Relaxed structures from a DFT study of B on Si's site next to interstitial F in SiC (P63mc); 4H polytype

They can include metastable forms, forms that only their symmetry keeps from distorting, and reference structures, such as a clean host or a free molecule. Many lattices were held, and may come from another functional. Learned potentials proposed many of the starting structures, and made any amorphous part.

A supercell with the defect (1 B, 48 C, 1 F and 47 Si atoms), relaxed in r2SCAN:
97
Lattice="9.2337 5.3311 0 -9.2337 5.3311 0 0 5.3311 10.0772" pbc="T T T"
Si -1.542 2.674 -0.001
Si 4.616 2.674 0
Si -6.154 5.338 0.014
Si -3.069 5.334 0.005
Si 6.143 5.334 0.004
Si 9.227 5.338 0.014
Si -1.544 7.992 0.001
Si 1.537 7.984 0.004
Si 4.617 7.992 0
C 0.061 5.278 1.766
C 3.013 5.279 1.762
C -1.543 2.666 1.89
C 1.537 2.796 1.865
C -3.056 5.323 1.895
C 6.129 5.323 1.893
C -6.164 5.35 1.899
C -4.617 7.997 1.89
C -1.53 7.977 1.891
C 1.537 7.984 1.894
C 4.604 7.977 1.891
C 0.003 10.682 1.899
B 1.54 4.453 2.015
Si 0.021 1.827 2.504
Si -4.615 4.438 2.515
Si -1.479 4.443 2.492
Si 4.553 4.444 2.491
Si 0.018 7.045 2.49
Si 3.058 7.045 2.489
Si -3.079 7.103 2.516
Si 6.154 7.103 2.515
Si -6.18 7.158 2.504
Si -1.544 9.769 2.514
Si 1.537 9.767 2.516
F 1.546 4.873 3.477
C -1.514 4.444 4.413
C -6.166 7.106 4.409
C -3.089 7.103 4.409
C -0.003 7.067 4.415
C 3.078 7.067 4.415
C 6.163 7.103 4.409
C -4.646 9.776 4.412
C -1.546 9.761 4.408
C 1.537 9.754 4.408
C 4.619 9.761 4.408
C 0.007 12.437 4.408
C 1.536 4.437 4.895
Si -3.077 5.327 5.028
Si -4.627 7.998 5.033
Si -1.546 7.984 5.029
Si 1.537 7.972 5.026
Si 4.62 7.984 5.029
Si 7.7 7.997 5.033
Si -0.004 10.65 5.022
Si 3.077 10.65 5.023
Si -3.084 10.658 5.027
Si -7.697 7.919 5.103
Si -0.076 5.358 5.195
Si 3.149 5.358 5.197
C -4.624 8.003 6.921
C -1.551 7.993 6.919
C 1.536 7.986 6.913
C 4.623 7.993 6.919
C -3.084 10.663 6.918
C -0.005 10.661 6.907
C 3.076 10.661 6.907
C 6.155 10.664 6.919
C -1.538 13.334 6.922
C -0.036 5.35 7.036
C -6.126 10.681 7.037
C 1.536 13.327 6.969
Si -0.008 8.879 7.534
Si 3.079 8.879 7.535
Si -1.546 11.554 7.537
Si 4.616 11.554 7.537
Si -1.57 6.237 7.603
Si 1.535 6.234 7.602
Si -6.149 8.883 7.595
Si -3.083 8.891 7.554
Si 6.153 8.891 7.555
Si 1.535 11.541 7.551
Si -4.592 11.568 7.603
Si -0.014 14.214 7.595
C -0.009 8.88 9.414
C 3.081 8.879 9.414
C 1.536 11.55 9.417
C -1.553 11.56 9.42
C 4.625 11.561 9.419
C -1.557 6.229 9.481
C 1.536 6.228 9.48
C -6.158 8.885 9.477
C -3.083 8.892 9.451
C 6.155 8.891 9.452
C -4.605 11.559 9.483
C -0.004 14.217 9.477
Si -0.016 10.664 10.007
Si 3.09 10.665 10.006
Si 1.537 8.012 10.055

A supercell with the defect (1 B, 48 C, 1 F and 47 Si atoms), relaxed in HSE06:
97
Lattice="9.2337 5.3311 0 -9.2337 5.3311 0 0 5.3311 10.0772" pbc="T T T"
Si -1.542 2.675 -0.001
Si 4.616 2.675 0
Si -6.154 5.338 0.013
Si -3.069 5.333 0.005
Si 6.143 5.334 0.004
Si 9.227 5.338 0.013
Si -1.544 7.992 0.001
Si 1.537 7.984 0.004
Si 4.617 7.992 0
C 0.065 5.277 1.768
C 3.01 5.277 1.764
C -1.544 2.666 1.89
C 1.537 2.797 1.864
C -3.055 5.322 1.895
C 6.129 5.323 1.894
C -6.163 5.351 1.899
C -4.617 7.997 1.89
C -1.53 7.977 1.891
C 1.537 7.985 1.895
C 4.603 7.977 1.891
C 0.003 10.683 1.899
B 1.54 4.455 2.019
Si 0.022 1.827 2.503
Si -4.615 4.438 2.515
Si -1.479 4.444 2.492
Si 4.553 4.444 2.491
Si 0.018 7.044 2.49
Si 3.057 7.044 2.489
Si -3.079 7.103 2.515
Si 6.154 7.103 2.515
Si -6.181 7.158 2.503
Si -1.544 9.769 2.514
Si 1.537 9.768 2.516
F 1.549 4.856 3.48
C -1.515 4.445 4.413
C -6.166 7.107 4.408
C -3.089 7.103 4.409
C -0.003 7.068 4.414
C 3.078 7.067 4.414
C 6.163 7.103 4.41
C -4.646 9.776 4.412
C -1.545 9.761 4.408
C 1.537 9.755 4.408
C 4.619 9.761 4.409
C 0.007 12.438 4.408
C 1.536 4.44 4.88
Si -3.077 5.327 5.027
Si -4.627 7.998 5.032
Si -1.546 7.984 5.028
Si 1.537 7.973 5.026
Si 4.619 7.984 5.029
Si 7.7 7.997 5.033
Si -3.084 10.658 5.027
Si -0.004 10.65 5.022
Si 3.077 10.651 5.022
Si -7.697 7.921 5.105
Si -0.077 5.359 5.196
Si 3.15 5.359 5.198
C -4.624 8.003 6.921
C -1.55 7.993 6.919
C 1.536 7.987 6.913
C 4.622 7.993 6.919
C -3.084 10.663 6.918
C -0.005 10.661 6.907
C 3.076 10.661 6.908
C 6.155 10.664 6.919
C -1.538 13.334 6.922
C -0.035 5.35 7.036
C -6.127 10.681 7.038
C 1.535 13.327 6.97
Si -0.008 8.88 7.534
Si 3.079 8.879 7.534
Si -1.546 11.554 7.537
Si 4.616 11.554 7.537
Si -1.57 6.237 7.603
Si 1.535 6.234 7.602
Si -6.149 8.883 7.595
Si -3.083 8.891 7.554
Si 6.153 8.891 7.554
Si 1.535 11.541 7.552
Si -4.592 11.568 7.604
Si -0.014 14.214 7.595
C -0.009 8.88 9.414
C 3.081 8.88 9.414
C 1.536 11.55 9.417
C -1.552 11.56 9.42
C 4.625 11.561 9.42
C -1.557 6.229 9.481
C 1.536 6.228 9.48
C -6.158 8.886 9.477
C -3.083 8.891 9.451
C 6.155 8.891 9.452
C -4.605 11.56 9.484
C -0.004 14.217 9.477
Si -0.015 10.664 10.007
Si 3.089 10.664 10.006
Si 1.537 8.013 10.055

A supercell with the defect (1 B, 48 C, 1 F and 47 Si atoms), relaxed in PBEsol:
97
Lattice="9.2337 5.3311 0 -9.2337 5.3311 0 0 5.3311 10.0772" pbc="T T T"
Si -1.542 2.675 0
Si 4.616 2.675 0.001
Si -6.153 5.337 0.014
Si -3.068 5.333 0.006
Si 6.142 5.333 0.005
Si 9.226 5.338 0.014
Si -1.543 7.992 0.001
Si 1.537 7.983 0.005
Si 4.617 7.992 0
C 0.069 5.272 1.768
C 3.006 5.274 1.763
C -1.544 2.665 1.891
C 1.537 2.806 1.875
C -3.053 5.321 1.897
C 6.128 5.321 1.895
C -6.163 5.351 1.9
C -4.617 7.996 1.891
C -1.529 7.975 1.891
C 1.537 7.984 1.896
C 4.602 7.976 1.892
C 0.003 10.683 1.9
B 1.54 4.455 2.013
Si 0.022 1.827 2.504
Si -4.615 4.437 2.515
Si -1.476 4.444 2.493
Si 4.55 4.444 2.491
Si 0.017 7.041 2.49
Si 3.058 7.041 2.489
Si -3.079 7.102 2.516
Si 6.154 7.102 2.516
Si -6.181 7.157 2.503
Si -1.544 9.768 2.514
Si 1.537 9.767 2.516
F 1.553 4.9 3.481
C -1.515 4.443 4.411
C -6.164 7.103 4.407
C -3.089 7.102 4.409
C -0.004 7.066 4.413
C 3.079 7.066 4.413
C 6.164 7.102 4.409
C -4.646 9.775 4.41
C -1.546 9.759 4.407
C 1.537 9.753 4.408
C 4.62 9.759 4.408
C 0.005 12.434 4.406
C 1.535 4.438 4.887
Si -3.077 5.326 5.027
Si -4.626 7.997 5.031
Si -1.546 7.982 5.028
Si 1.537 7.971 5.024
Si 4.619 7.982 5.029
Si 7.7 7.997 5.032
Si -0.005 10.648 5.021
Si 3.077 10.649 5.021
Si -3.085 10.657 5.026
Si -7.698 7.919 5.095
Si -0.08 5.358 5.199
Si 3.152 5.358 5.202
C -4.624 8.003 6.92
C -1.551 7.993 6.918
C 1.535 7.986 6.911
C 4.623 7.994 6.919
C -3.085 10.663 6.917
C -0.005 10.661 6.906
C 3.075 10.661 6.907
C 6.156 10.663 6.918
C -1.538 13.334 6.921
C -0.036 5.351 7.042
C -6.126 10.682 7.044
C 1.535 13.331 6.966
Si -0.008 8.879 7.533
Si 3.078 8.879 7.533
Si 1.534 11.542 7.547
Si -1.547 11.554 7.535
Si 4.616 11.554 7.535
Si -1.573 6.238 7.605
Si 1.534 6.235 7.604
Si -6.15 8.883 7.594
Si -3.083 8.891 7.554
Si 6.153 8.892 7.554
Si -4.589 11.57 7.606
Si -0.014 14.214 7.594
C -0.009 8.879 9.414
C 3.081 8.879 9.414
C -1.553 11.56 9.419
C 1.536 11.551 9.415
C 4.626 11.562 9.418
C -1.558 6.229 9.484
C 1.536 6.23 9.484
C -6.159 8.885 9.478
C -3.083 8.892 9.451
C 6.155 8.891 9.451
C -4.604 11.56 9.487
C -0.003 14.217 9.478
Si -0.015 10.664 10.004
Si 3.09 10.665 10.002
Si 1.537 8.015 10.059

A supercell with the defect (1 B, 48 C, 1 F and 47 Si atoms), relaxed in RPBE:
97
Lattice="9.2337 5.3311 0 -9.2337 5.3311 0 0 5.3311 10.0772" pbc="T T T"
Si -1.542 2.675 0
Si 4.616 2.675 0.001
Si -6.153 5.337 0.014
Si -3.068 5.333 0.006
Si 6.142 5.334 0.005
Si 9.226 5.338 0.014
Si -1.544 7.992 0.001
Si 1.537 7.983 0.005
Si 4.618 7.992 0.001
C 0.065 5.274 1.765
C 3.01 5.275 1.761
C -1.544 2.666 1.891
C 1.537 2.802 1.87
C -3.054 5.321 1.896
C 6.128 5.322 1.895
C -6.163 5.351 1.9
C -4.617 7.997 1.891
C -1.53 7.976 1.891
C 1.537 7.984 1.897
C 4.603 7.976 1.892
C 0.003 10.683 1.9
B 1.54 4.453 2.006
Si 0.023 1.827 2.503
Si -4.615 4.437 2.514
Si -1.477 4.444 2.492
Si 4.552 4.445 2.491
Si 0.016 7.042 2.489
Si 3.059 7.042 2.489
Si -3.079 7.103 2.516
Si 6.154 7.103 2.516
Si -6.182 7.157 2.502
Si -1.544 9.768 2.514
Si 1.537 9.767 2.516
F 1.55 4.892 3.481
C -1.514 4.444 4.411
C -6.165 7.105 4.406
C -3.089 7.103 4.409
C -0.005 7.067 4.413
C 3.079 7.067 4.413
C 6.164 7.103 4.409
C -4.646 9.776 4.409
C -1.546 9.76 4.407
C 1.537 9.753 4.407
C 4.62 9.76 4.408
C 0.005 12.435 4.405
C 1.535 4.434 4.905
Si -3.076 5.326 5.026
Si -4.627 7.998 5.031
Si -1.546 7.983 5.028
Si 1.537 7.971 5.024
Si 4.619 7.983 5.028
Si 7.7 7.997 5.032
Si -0.004 10.649 5.02
Si 3.077 10.649 5.021
Si -3.085 10.657 5.026
Si -7.698 7.915 5.101
Si -0.08 5.359 5.201
Si 3.153 5.359 5.202
C -4.624 8.004 6.92
C -1.552 7.994 6.918
C 1.536 7.986 6.911
C 4.623 7.994 6.919
C -3.085 10.663 6.917
C -0.005 10.66 6.906
C 3.076 10.661 6.906
C 6.156 10.664 6.917
C -1.538 13.334 6.92
C -0.037 5.351 7.043
C -6.125 10.683 7.045
C 1.535 13.328 6.971
Si -0.008 8.879 7.532
Si 3.078 8.879 7.532
Si 1.535 11.541 7.549
Si -1.546 11.554 7.535
Si 4.616 11.554 7.535
Si -1.573 6.239 7.605
Si 1.535 6.235 7.604
Si -6.149 8.883 7.596
Si -3.083 8.892 7.554
Si 6.154 8.892 7.554
Si -4.589 11.57 7.606
Si -0.015 14.214 7.596
C -0.009 8.879 9.413
C 3.082 8.878 9.412
C 1.536 11.55 9.416
C -1.554 11.561 9.418
C 4.626 11.562 9.418
C -1.558 6.229 9.484
C 1.536 6.228 9.483
C -6.158 8.885 9.478
C -3.083 8.892 9.451
C 6.155 8.891 9.451
C -4.604 11.56 9.486
C -0.004 14.216 9.479
Si -0.016 10.664 10.003
Si 3.09 10.665 10.001
Si 1.537 8.013 10.057
